Relaxed structures from a DFT study of these cases:
- rutile TiO2 with 2 Dy for Ti and 1 O vacancy in 16 formula units; lowest arrangement found, stress-free
- anatase TiO2 with 2 Dy for Ti and 1 O vacancy in 16 formula units; lowest arrangement found, stress-free
- α-PbO2-type TiO2 with 2 Dy for Ti and 1 O vacancy in 16 formula units; lowest arrangement found, stress-free
- brookite TiO2 with 2 Dy for Ti and 1 O vacancy in 16 formula units; lowest arrangement found, stress-free

They can include metastable forms, forms that only their symmetry keeps from distorting, and reference structures, such as a clean host or a free molecule. Many lattices were held, and may come from another functional. Learned potentials proposed many of the starting structures, and made any amorphous part.

A crystal, started in the brookite structure (2 Dy, 31 O and 14 Ti atoms), loosely relaxed in r2SCAN+rVV10 with the lattice free:
47
Lattice="-0.1612 5.5307 5.2182 -0.0223 5.5338 -5.2216 -9.504 0.155 0.1242" pbc="T T T"
Ti -1.282 5.095 -4.565
O -9.505 6.566 -4
O -4.618 6.384 -3.225
O -2.28 4.755 -2.866
Ti -6.128 5.355 -2.823
O -2.483 7.427 -2.307
O -6.981 3.669 -2.205
O -7.331 6.527 -2.169
Ti -1.083 3.293 -1.94
Ti -3.374 5.809 -1.907
Ti -1.37 8.852 -1.768
O -9.312 2.198 -1.585
O -9.436 7.731 -1.47
O -4.914 4.802 -1.419
O -0.1 4.812 -0.994
O -4.78 2.152 -0.787
Ti -6.197 9.081 -0.611
Ti -8.472 6.342 -0.457
Ti -6.144 3.575 -0.378
O -4.781 7.987 -0.383
O -2.044 3.515 -0.318
O -2.585 0.657 -0.126
O -2.686 6.065 -0.053
O -2.281 8.883 -0.045
O -7.068 5.186 0.295
O -7.49 7.981 0.338
O -7.321 2.405 0.509
O -6.695 10.455 0.614
Ti -1.196 4.873 0.761
Ti -3.379 7.525 0.759
Dy -3.449 2.579 1.086
O -5.146 3.884 1.15
O -9.531 6.553 1.089
O -0.095 3.644 1.692
O -0.208 9.23 1.658
O -4.736 6.553 1.814
Ti -6.117 5.291 2.034
Ti -8.359 8.101 2.023
Ti -8.452 2.397 2.085
O -2.356 4.449 2.221
O -2.619 7.607 2.533
O -7.342 6.523 2.682
O -7.168 3.775 3.067
Ti -3.918 6.466 3.612
O -5.066 4.982 3.721
O -0.45 4.751 4.304
Dy -8.21 6.136 4.626

A crystal, started in the brookite structure (2 Dy, 31 O and 14 Ti atoms), loosely relaxed in LDA with the lattice free:
47
Lattice="-0.1768 5.4851 5.1749 -0.0224 5.479 -5.1684 -9.4294 0.1683 0.1382" pbc="T T T"
Ti -1.278 5.033 -4.525
O -9.424 6.506 -3.947
O -4.577 6.318 -3.189
O -2.264 4.697 -2.845
Ti -6.088 5.316 -2.775
O -2.468 7.349 -2.264
O -6.929 3.647 -2.168
O -7.276 6.489 -2.121
Ti -1.071 3.274 -1.917
Ti -3.346 5.743 -1.88
Ti -1.36 8.774 -1.761
O -9.233 2.19 -1.554
O -4.886 4.775 -1.375
O -9.369 7.67 -1.434
O -0.11 4.767 -0.979
O -4.747 2.157 -0.769
Ti -6.161 9.021 -0.587
Ti -6.096 3.557 -0.363
Ti -8.403 6.31 -0.431
O -2.047 3.485 -0.321
O -4.754 7.935 -0.346
O -2.571 0.664 -0.115
O -2.668 6.006 -0.043
O -2.264 8.799 -0.039
O -7.02 5.156 0.311
O -7.449 7.928 0.349
O -7.273 2.397 0.519
O -6.669 10.377 0.634
Ti -1.195 4.832 0.746
Ti -3.359 7.455 0.766
Dy -3.425 2.557 1.088
O -9.463 6.512 1.107
O -5.115 3.848 1.168
O -0.227 9.153 1.644
O -0.108 3.611 1.682
O -4.701 6.484 1.806
Ti -6.086 5.242 2.037
Ti -8.32 8.035 2.023
Ti -8.392 2.381 2.076
O -2.358 4.384 2.184
O -2.612 7.545 2.526
O -7.297 6.483 2.67
O -7.128 3.756 3.046
Ti -3.905 6.433 3.591
O -5.05 4.959 3.721
O -0.465 4.724 4.253
Dy -8.159 6.1 4.602
